Relaxed structures from a DFT study of CHCH(C)O adsorbed on Rh(211)

They can include metastable forms and reference structures, such as a clean host or a free molecule. Learned potentials proposed many of the starting structures, and made any amorphous part.

A slab (C3H2ORh72), relaxed in rev-vdW-DF2 with the first 36 atoms held:
78
Lattice="10.4379 0 0 -2.0876 10.227 0 0 0 25" pbc="T T F"
Rh 9.394 0.852 6
Rh 7.307 2.557 6
Rh 5.219 4.261 6
Rh 3.131 5.966 6
Rh 1.044 7.67 6
Rh -1.044 9.375 6
Rh 3.479 0 6.778
Rh 1.392 1.704 6.778
Rh -0.696 3.409 6.778
Rh 7.654 5.114 6.778
Rh 5.567 6.818 6.778
Rh 3.479 8.523 6.778
Rh 5.915 0.852 7.556
Rh 3.827 2.557 7.556
Rh 1.74 4.261 7.556
Rh -0.348 5.966 7.556
Rh 8.002 7.67 7.556
Rh 5.915 9.375 7.556
Rh 0 0 8.334
Rh 8.35 1.704 8.334
Rh 6.263 3.409 8.334
Rh 4.175 5.114 8.334
Rh 2.088 6.818 8.334
Rh 0 8.523 8.334
Rh 2.436 0.852 9.112
Rh 0.348 2.557 9.112
Rh 8.698 4.261 9.112
Rh 6.611 5.966 9.112
Rh 4.523 7.67 9.112
Rh 2.436 9.375 9.112
Rh 6.959 0 9.89
Rh 4.871 1.704 9.89
Rh 2.783 3.409 9.89
Rh 0.696 5.114 9.89
Rh -1.392 6.818 9.89
Rh 6.959 8.523 9.89
Rh 7.298 2.553 10.647
Rh 5.214 4.259 10.646
Rh 3.125 5.951 10.65
Rh 1.053 7.652 10.628
Rh -1.063 9.369 10.643
Rh 9.373 0.84 10.653
Rh 1.362 1.663 11.412
Rh 9.721 3.385 11.399
Rh 7.639 5.098 11.397
Rh 5.543 6.801 11.414
Rh 3.453 8.512 11.429
Rh 1.384 10.21 11.39
Rh 5.903 0.85 12.184
Rh 3.85 2.561 12.164
Rh 1.74 4.253 12.171
Rh -0.351 5.966 12.189
Rh 7.993 7.665 12.17
Rh 5.918 9.372 12.196
Rh 8.343 1.701 13.03
Rh 6.269 3.411 13.037
Rh 4.186 5.121 13.033
Rh 2.093 6.786 13.002
Rh -0.03 8.484 12.953
Rh 0.003 0.032 13.164
Rh 0.332 2.589 13.71
Rh 8.685 4.25 13.702
Rh 6.613 5.968 13.714
Rh 4.487 7.666 13.719
Rh 2.426 0.937 13.752
Rh 2.368 9.341 13.874
Rh 4.886 1.726 14.432
Rh 2.774 3.41 14.416
Rh 0.686 5.07 14.416
Rh 4.801 10.181 14.42
Rh 9.019 6.741 14.453
Rh 6.976 8.519 14.454
C 0.47 9.412 14.618
C -1.933 9.739 15.141
C -0.598 9.138 15.696
H 10.171 0.271 15.827
O -0.73 7.762 15.958
H -0.327 9.637 16.651

A slab (C3H2ORh72), relaxed in rev-vdW-DF2 with the first 36 atoms held:
78
Lattice="10.4379 0 0 -2.0876 10.227 0 0 0 25" pbc="T T F"
Rh 9.394 0.852 6
Rh 7.307 2.557 6
Rh 5.219 4.261 6
Rh 3.131 5.966 6
Rh 1.044 7.67 6
Rh -1.044 9.375 6
Rh 3.479 0 6.778
Rh 1.392 1.704 6.778
Rh -0.696 3.409 6.778
Rh 7.654 5.114 6.778
Rh 5.567 6.818 6.778
Rh 3.479 8.523 6.778
Rh 5.915 0.852 7.556
Rh 3.827 2.557 7.556
Rh 1.74 4.261 7.556
Rh -0.348 5.966 7.556
Rh 8.002 7.67 7.556
Rh 5.915 9.375 7.556
Rh 0 0 8.334
Rh 8.35 1.704 8.334
Rh 6.263 3.409 8.334
Rh 4.175 5.114 8.334
Rh 2.088 6.818 8.334
Rh 0 8.523 8.334
Rh 2.436 0.852 9.112
Rh 0.348 2.557 9.112
Rh 8.698 4.261 9.112
Rh 6.611 5.966 9.112
Rh 4.523 7.67 9.112
Rh 2.436 9.375 9.112
Rh 6.959 0 9.89
Rh 4.871 1.704 9.89
Rh 2.783 3.409 9.89
Rh 0.696 5.114 9.89
Rh -1.392 6.818 9.89
Rh 6.959 8.523 9.89
Rh 9.387 0.839 10.64
Rh 7.291 2.538 10.649
Rh 3.113 5.958 10.641
Rh -1.04 9.375 10.632
Rh 5.207 4.247 10.666
Rh 1.029 7.655 10.651
Rh 1.38 1.683 11.399
Rh 9.72 3.385 11.39
Rh 7.624 5.085 11.419
Rh 5.552 6.792 11.402
Rh 3.463 8.499 11.394
Rh 1.374 10.204 11.408
Rh 5.904 0.858 12.198
Rh 3.816 2.532 12.186
Rh 1.766 4.251 12.187
Rh -0.348 5.965 12.173
Rh 8.015 7.679 12.16
Rh 5.922 9.373 12.171
Rh 8.364 1.695 12.999
Rh 2.097 6.815 13.021
Rh -0.001 8.518 13.029
Rh 8.333 10.215 13.018
Rh 4.137 5.114 13.118
Rh 6.316 3.385 13.213
Rh 2.373 0.807 13.695
Rh 0.346 2.534 13.687
Rh 8.766 4.258 13.711
Rh 4.499 7.702 13.702
Rh 2.418 9.346 13.7
Rh 6.628 6.004 13.815
Rh 0.681 5.076 14.409
Rh 9.036 6.783 14.411
Rh 6.924 8.504 14.413
Rh 4.851 10.155 14.415
Rh 4.864 1.557 14.52
Rh 2.66 3.395 14.48
C 5.405 4.709 14.554
C 6.318 2.79 15.195
H 7.239 2.521 15.729
C 5.358 3.824 15.768
O 4.114 3.079 15.872
H 5.578 4.314 16.732

A slab (C3H2ORh72), relaxed in rev-vdW-DF2 with the first 36 atoms held:
78
Lattice="10.4379 0 0 -2.0876 10.227 0 0 0 25" pbc="T T F"
Rh 9.394 0.852 6
Rh 7.307 2.557 6
Rh 5.219 4.261 6
Rh 3.131 5.966 6
Rh 1.044 7.67 6
Rh -1.044 9.375 6
Rh 3.479 0 6.778
Rh 1.392 1.704 6.778
Rh -0.696 3.409 6.778
Rh 7.654 5.114 6.778
Rh 5.567 6.818 6.778
Rh 3.479 8.523 6.778
Rh 5.915 0.852 7.556
Rh 3.827 2.557 7.556
Rh 1.74 4.261 7.556
Rh -0.348 5.966 7.556
Rh 8.002 7.67 7.556
Rh 5.915 9.375 7.556
Rh 0 0 8.334
Rh 8.35 1.704 8.334
Rh 6.263 3.409 8.334
Rh 4.175 5.114 8.334
Rh 2.088 6.818 8.334
Rh 0 8.523 8.334
Rh 2.436 0.852 9.112
Rh 0.348 2.557 9.112
Rh 8.698 4.261 9.112
Rh 6.611 5.966 9.112
Rh 4.523 7.67 9.112
Rh 2.436 9.375 9.112
Rh 6.959 0 9.89
Rh 4.871 1.704 9.89
Rh 2.783 3.409 9.89
Rh 0.696 5.114 9.89
Rh -1.392 6.818 9.89
Rh 6.959 8.523 9.89
Rh 9.397 0.851 10.641
Rh 7.304 2.544 10.646
Rh 1.026 7.676 10.631
Rh 5.213 4.237 10.652
Rh 3.137 5.949 10.653
Rh -1.055 9.367 10.651
Rh 1.385 1.678 11.405
Rh 9.729 3.384 11.394
Rh 7.632 5.087 11.404
Rh 5.543 6.796 11.398
Rh 3.465 8.509 11.4
Rh 1.382 10.196 11.434
Rh 5.907 0.833 12.187
Rh 3.814 2.571 12.213
Rh 1.738 4.25 12.169
Rh -0.35 5.953 12.174
Rh 7.998 7.672 12.169
Rh 5.915 9.383 12.169
Rh 0.001 0.013 13.04
Rh 8.352 1.699 13.042
Rh 6.265 3.379 13.021
Rh 2.045 6.777 12.962
Rh -0.036 8.53 13.01
Rh 4.206 5.081 13.138
Rh 2.434 0.851 13.721
Rh 0.329 2.529 13.691
Rh 8.712 4.241 13.694
Rh 6.669 5.942 13.708
Rh 4.6 7.65 13.812
Rh 2.402 9.307 13.883
Rh 4.837 1.635 14.425
Rh 9.03 6.781 14.409
Rh 6.991 8.514 14.418
Rh 4.877 10.225 14.426
Rh 2.751 3.399 14.504
Rh 0.629 5.097 14.452
C 2.762 7.465 14.64
C 4.415 5.945 14.973
C 3.096 6.35 15.637
O 2.206 5.214 15.71
H 5.182 5.559 15.671
H 3.233 6.723 16.669

A slab (C3H2ORh72), relaxed in rev-vdW-DF2 with the first 36 atoms held:
78
Lattice="10.4379 0 0 -2.0876 10.227 0 0 0 25" pbc="T T F"
Rh 9.394 0.852 6
Rh 7.307 2.557 6
Rh 5.219 4.261 6
Rh 3.131 5.966 6
Rh 1.044 7.67 6
Rh -1.044 9.375 6
Rh 3.479 0 6.778
Rh 1.392 1.704 6.778
Rh -0.696 3.409 6.778
Rh 7.654 5.114 6.778
Rh 5.567 6.818 6.778
Rh 3.479 8.523 6.778
Rh 5.915 0.852 7.556
Rh 3.827 2.557 7.556
Rh 1.74 4.261 7.556
Rh -0.348 5.966 7.556
Rh 8.002 7.67 7.556
Rh 5.915 9.375 7.556
Rh 0 0 8.334
Rh 8.35 1.704 8.334
Rh 6.263 3.409 8.334
Rh 4.175 5.114 8.334
Rh 2.088 6.818 8.334
Rh 0 8.523 8.334
Rh 2.436 0.852 9.112
Rh 0.348 2.557 9.112
Rh 8.698 4.261 9.112
Rh 6.611 5.966 9.112
Rh 4.523 7.67 9.112
Rh 2.436 9.375 9.112
Rh 6.959 0 9.89
Rh 4.871 1.704 9.89
Rh 2.783 3.409 9.89
Rh 0.696 5.114 9.89
Rh -1.392 6.818 9.89
Rh 6.959 8.523 9.89
Rh 9.384 0.843 10.647
Rh 7.309 2.563 10.631
Rh 5.207 4.245 10.649
Rh 3.127 5.943 10.637
Rh 1.03 7.656 10.664
Rh -1.052 9.358 10.663
Rh 1.371 1.681 11.395
Rh 9.728 3.391 11.396
Rh 7.632 5.094 11.408
Rh 5.542 6.798 11.39
Rh 3.456 8.503 11.393
Rh 1.367 10.189 11.424
Rh 5.93 0.875 12.151
Rh 3.82 2.553 12.174
Rh 1.72 4.283 12.204
Rh -0.367 5.956 12.176
Rh 8 7.677 12.174
Rh 5.909 9.381 12.171
Rh 8.348 1.695 13.022
Rh 6.259 3.405 13.02
Rh 4.155 5.118 13.016
Rh -2.087 10.225 13.025
Rh 2.085 6.784 13.086
Rh -0.022 8.54 13.322
Rh 2.408 0.906 13.715
Rh 0.335 2.547 13.702
Rh 8.683 4.205 13.707
Rh 6.543 5.938 13.696
Rh 4.551 7.656 13.702
Rh 2.487 9.425 13.793
Rh 4.844 1.692 14.411
Rh 2.769 3.375 14.417
Rh 8.881 6.705 14.414
Rh 6.895 8.482 14.408
Rh 4.864 10.206 14.412
Rh 0.629 5.036 14.488
C 1.557 7.947 14.568
C -0.457 8.063 15.345
C 0.893 7.524 15.852
H -0.894 8.895 15.919
O 0.948 6.144 16.072
H 1.272 8.049 16.75
